Relaxed structures: Pnma Sn2S3(001) on Pnma GaO2H(100)

2 cells of Sn2S3(001) on 5 of GaO2H(100), with [010] along [02-1]; the film is strained by +3.4% and −4.4% in the plane and +1.1% along its normal. The learned potential PET-MAD placed the film on the substrate, for up to three pairs of terminations. DFT then relaxed up to 6 Å on each side of the interface, with the rest of the substrate held and the rest of the film rigid, and the same atoms of each slab alone.

The interface (40 Ga, 40 H, 80 O, 48 S and 32 Sn atoms), relaxed in r2SCAN+rVV10:
240
Lattice="-5.936 4.4792 0 -2.968 -8.9584 0 0 0 61.44" pbc="T T F"
O -8.161 -3.882 6.506
O -5.193 -3.882 6.506
O -2.225 -3.882 6.506
O -5.193 0.598 6.506
O -2.225 0.598 6.506
H -8.161 -2.917 6.674
H -5.193 -2.918 6.674
H -2.225 -2.918 6.674
H -5.193 1.562 6.674
H -2.225 1.562 6.674
Ga -6.679 -4.708 7.5
Ga -3.711 -4.708 7.5
Ga -6.679 -0.228 7.5
Ga -3.711 -0.228 7.5
Ga -0.743 -0.229 7.5
O -5.195 -5.916 7.88
O -2.227 -5.916 7.88
O -5.195 -1.436 7.88
O -2.227 -1.436 7.88
O -5.195 3.043 7.88
O -3.712 -8.104 9.056
O -6.68 -3.625 9.056
O -3.712 -3.625 9.056
O -6.68 0.855 9.056
O -3.712 0.855 9.056
Ga -5.196 -6.961 9.5
Ga -8.164 -2.482 9.5
Ga -5.196 -2.482 9.5
Ga -2.228 -2.482 9.5
Ga -5.196 1.997 9.5
H -6.679 -4.894 10.032
H -3.711 -4.894 10.032
H -6.679 -0.415 10.032
H -3.711 -0.415 10.032
H -0.743 -0.415 10.032
O -6.677 -5.842 10.358
O -3.709 -5.842 10.358
O -6.677 -1.363 10.358
O -3.709 -1.363 10.358
O -0.742 -1.363 10.358
O -8.162 -3.127 11.461
O -5.194 -3.127 11.461
O -2.226 -3.127 11.461
O -5.194 1.352 11.461
O -2.226 1.352 11.461
H -8.162 -4.073 11.808
H -5.194 -4.073 11.808
H -2.226 -4.073 11.808
H -5.194 0.406 11.808
H -2.226 0.406 11.808
Ga -3.71 -6.479 12.311
Ga -6.678 -2 12.311
Ga -3.71 -2 12.311
Ga -0.742 -2 12.311
Ga -3.71 2.479 12.311
O -5.194 -5.344 12.802
O -2.226 -5.344 12.802
O -5.194 -0.865 12.802
O -2.226 -0.865 12.802
O -5.194 3.614 12.802
O -3.71 -7.584 13.905
O -6.678 -3.104 13.905
O -3.71 -3.104 13.905
O -6.678 1.375 13.905
O -3.71 1.375 13.905
Ga -8.162 -4.239 14.396
Ga -5.194 -4.239 14.396
Ga -2.226 -4.239 14.396
Ga -5.194 0.24 14.396
Ga -2.226 0.24 14.396
H -3.71 -6.312 14.899
H -6.678 -1.833 14.899
H -3.71 -1.833 14.899
H -0.742 -1.833 14.899
H -3.71 2.646 14.899
O -6.678 -5.367 15.246
O -3.71 -5.367 15.246
O -6.678 -0.887 15.246
O -3.71 -0.887 15.246
O -0.742 -0.887 15.246
O -8.162 -3.592 16.342
O -5.194 -3.592 16.342
O -2.226 -3.592 16.342
O -5.194 0.887 16.342
O -2.226 0.887 16.342
H -5.194 -7.125 16.69
H -8.162 -2.646 16.69
H -5.194 -2.646 16.69
H -2.226 -2.646 16.69
H -5.194 1.833 16.69
Ga -6.678 -4.719 17.192
Ga -3.71 -4.719 17.192
Ga -6.678 -0.24 17.192
Ga -3.71 -0.24 17.192
Ga -0.742 -0.24 17.192
O -5.194 -5.854 17.683
O -2.226 -5.854 17.683
O -5.194 -1.375 17.683
O -2.226 -1.375 17.683
O -5.194 3.105 17.683
O -3.71 -8.094 18.787
O -6.678 -3.614 18.787
O -3.71 -3.614 18.787
O -6.678 0.865 18.787
O -3.71 0.865 18.787
Ga -5.194 -6.959 19.278
Ga -8.162 -2.479 19.278
Ga -5.194 -2.479 19.278
Ga -2.226 -2.479 19.278
Ga -5.194 2 19.278
H -6.678 -4.886 19.78
H -3.71 -4.886 19.78
H -6.678 -0.406 19.78
H -3.71 -0.406 19.78
H -0.742 -0.406 19.78
O -6.678 -5.831 20.127
O -3.71 -5.831 20.127
O -6.678 -1.352 20.127
O -3.71 -1.352 20.127
O -0.742 -1.352 20.127
O -8.158 -3.12 21.231
O -5.207 -3.12 21.221
O -2.215 -3.124 21.215
O -5.195 1.357 21.218
O -2.225 1.36 21.221
H -8.163 -4.07 21.548
H -5.19 -4.068 21.538
H -2.225 -4.073 21.531
H -5.197 0.407 21.536
H -2.229 0.408 21.529
Ga -3.703 -6.492 22.111
Ga -6.682 -2.013 22.105
Ga -3.712 -2.006 22.076
Ga -0.739 -2.009 22.076
Ga -3.706 2.48 22.066
O -5.182 -5.357 22.543
O -5.198 -0.871 22.541
O -2.224 -0.876 22.532
O -5.195 3.607 22.527
O -2.226 -5.354 22.566
O -3.708 -3.066 23.643
O -3.706 -7.583 23.679
O -6.678 -3.067 23.726
O -6.665 1.43 23.705
O -3.708 1.405 23.664
Ga -8.164 -4.278 24.1
Ga -5.194 -4.256 24.089
Ga -2.22 -4.24 24.096
Ga -5.19 0.208 24.088
Ga -2.218 0.219 24.07
H -6.658 -6.158 24.657
H -0.775 -1.642 24.829
O -6.675 -5.219 24.968
H -6.677 -1.558 24.965
H -3.697 -1.547 25.038
O -0.77 -0.687 25.08
O -6.671 -0.589 25.092
O -3.699 -0.575 25.119
O -3.7 -4.846 25.186
H -3.747 -5.679 25.677
S -5.031 -6.567 27.396
S -7.987 -4.083 27.416
Sn -4.585 2.356 27.933
Sn -1.575 -0.074 28.082
S -4.731 -3.197 28.917
S -7.711 -0.914 28.938
Sn -4.285 -5.592 29.641
Sn -7.251 -3.316 29.663
S -6.816 -5.723 30.326
S -3.826 -7.933 30.434
S -1.461 -2.214 30.488
S -4.442 0.025 30.456
Sn -3.951 -2.321 31.22
Sn -6.93 -0.084 31.236
S -3.54 -4.721 31.969
S -6.482 -2.485 31.974
Sn -0.698 -1.223 32.887
Sn -3.666 1.016 32.887
S -3.25 -1.497 33.508
S -6.218 0.743 33.508
S -3.243 -7.112 34.59
S -6.211 -4.872 34.59
Sn -3.663 -4.6 35.219
Sn -6.631 -2.36 35.219
S -0.586 -1.35 36.102
S -3.554 0.889 36.102
Sn -3.974 -7.928 36.862
Sn -6.942 -5.688 36.862
S -3.944 -2.355 37.581
S -6.912 -0.115 37.581
S -4.454 -5.601 37.654
S -7.422 -3.361 37.654
Sn -1.454 -2.265 38.367
Sn -4.422 -0.025 38.367
S -1.876 0.116 39.133
S -4.844 2.355 39.133
Sn -4.745 -3.36 40.023
Sn -7.713 -1.121 40.023
S -2.19 -3.087 40.635
S -5.158 -0.847 40.635
S -5.173 -6.447 41.726
S -8.141 -4.208 41.726
Sn -1.789 -0.002 42.341
Sn -4.757 2.238 42.341
S -1.887 -5.475 43.24
S -4.855 -3.236 43.24
Sn -4.433 -5.621 43.994
Sn -7.401 -3.381 43.994
S -1.495 -2.225 44.717
S -4.463 0.015 44.717
S -3.954 -7.953 44.773
S -6.922 -5.713 44.773
Sn -3.983 -2.314 45.504
Sn -6.951 -0.075 45.504
S -3.563 -4.699 46.258
S -6.531 -2.459 46.258
Sn -0.698 -1.223 47.152
Sn -3.666 1.016 47.152
S -3.25 -1.497 47.773
S -6.218 0.743 47.773
S -3.243 -7.112 48.855
S -6.211 -4.872 48.855
Sn -3.663 -4.6 49.484
Sn -6.631 -2.36 49.484
S -0.564 -1.381 50.402
S -3.532 0.859 50.402
Sn -3.96 -7.947 51.133
Sn -6.928 -5.707 51.133
S -4.429 -5.599 51.874
S -7.397 -3.359 51.874
S -3.845 -2.342 51.953
S -6.813 -0.103 51.953
Sn -1.317 -2.219 52.736
Sn -4.285 0.021 52.736
S -1.759 0.172 53.443
S -4.727 2.412 53.443
Sn -4.594 -3.351 54.264
Sn -7.562 -1.112 54.264
S -2.088 -3.116 54.967
S -5.056 -0.877 54.967

The strained slab of Pnma Sn2S3(001) alone (48 S and 32 Sn atoms), relaxed in r2SCAN+rVV10:
80
Lattice="-5.936 4.4792 0 -2.968 -8.9584 0 0 0 40.96" pbc="T T F"
S -4.993 -6.422 6.676
S -7.961 -4.182 6.676
Sn -1.559 0.061 7.384
Sn -4.527 2.301 7.384
S -4.686 -3.131 8.218
S -7.654 -0.891 8.218
Sn -4.234 -5.532 8.912
Sn -7.203 -3.293 8.912
S -3.779 -7.895 9.699
S -6.747 -5.655 9.699
S -1.424 -2.178 9.775
S -4.392 0.062 9.775
Sn -3.916 -2.289 10.53
Sn -6.884 -0.05 10.53
S -3.487 -4.694 11.255
S -6.455 -2.454 11.255
Sn -0.657 -1.189 12.186
Sn -3.625 1.05 12.186
S -3.209 -1.463 12.807
S -6.177 0.777 12.807
S -3.202 -7.078 13.889
S -6.17 -4.838 13.889
Sn -3.622 -4.566 14.517
Sn -6.59 -2.326 14.517
S -0.545 -1.316 15.4
S -3.513 0.924 15.4
Sn -3.933 -7.894 16.161
Sn -6.902 -5.654 16.161
S -3.903 -2.32 16.88
S -6.871 -0.081 16.88
S -4.413 -5.567 16.953
S -7.381 -3.327 16.953
Sn -1.413 -2.231 17.666
Sn -4.381 0.009 17.666
S -1.835 0.15 18.431
S -4.803 2.389 18.431
Sn -4.705 -3.326 19.322
Sn -7.673 -1.087 19.322
S -2.15 -3.053 19.933
S -5.117 -0.813 19.933
S -5.133 -6.413 21.025
S -8.101 -4.174 21.025
Sn -1.748 0.032 21.64
Sn -4.716 2.272 21.64
S -1.846 -5.441 22.538
S -4.814 -3.202 22.538
Sn -4.392 -5.587 23.293
Sn -7.36 -3.347 23.293
S -1.454 -2.191 24.015
S -4.423 0.049 24.015
S -3.913 -7.919 24.072
S -6.882 -5.679 24.072
Sn -3.943 -2.28 24.803
Sn -6.911 -0.041 24.803
S -3.522 -4.665 25.556
S -6.49 -2.425 25.556
Sn -0.657 -1.189 26.451
Sn -3.625 1.05 26.451
S -3.209 -1.463 27.072
S -6.177 0.777 27.072
S -3.202 -7.078 28.153
S -6.17 -4.838 28.153
Sn -3.622 -4.566 28.782
Sn -6.59 -2.326 28.782
S -0.523 -1.347 29.701
S -3.491 0.893 29.701
Sn -3.92 -7.913 30.431
Sn -6.888 -5.673 30.431
S -4.388 -5.565 31.172
S -7.356 -3.325 31.172
S -3.805 -2.308 31.252
S -6.773 -0.069 31.252
Sn -1.276 -2.185 32.035
Sn -4.244 0.055 32.035
S -1.718 0.207 32.742
S -4.686 2.446 32.742
Sn -4.553 -3.317 33.562
Sn -7.521 -1.078 33.562
S -2.047 -3.082 34.265
S -5.015 -0.843 34.265
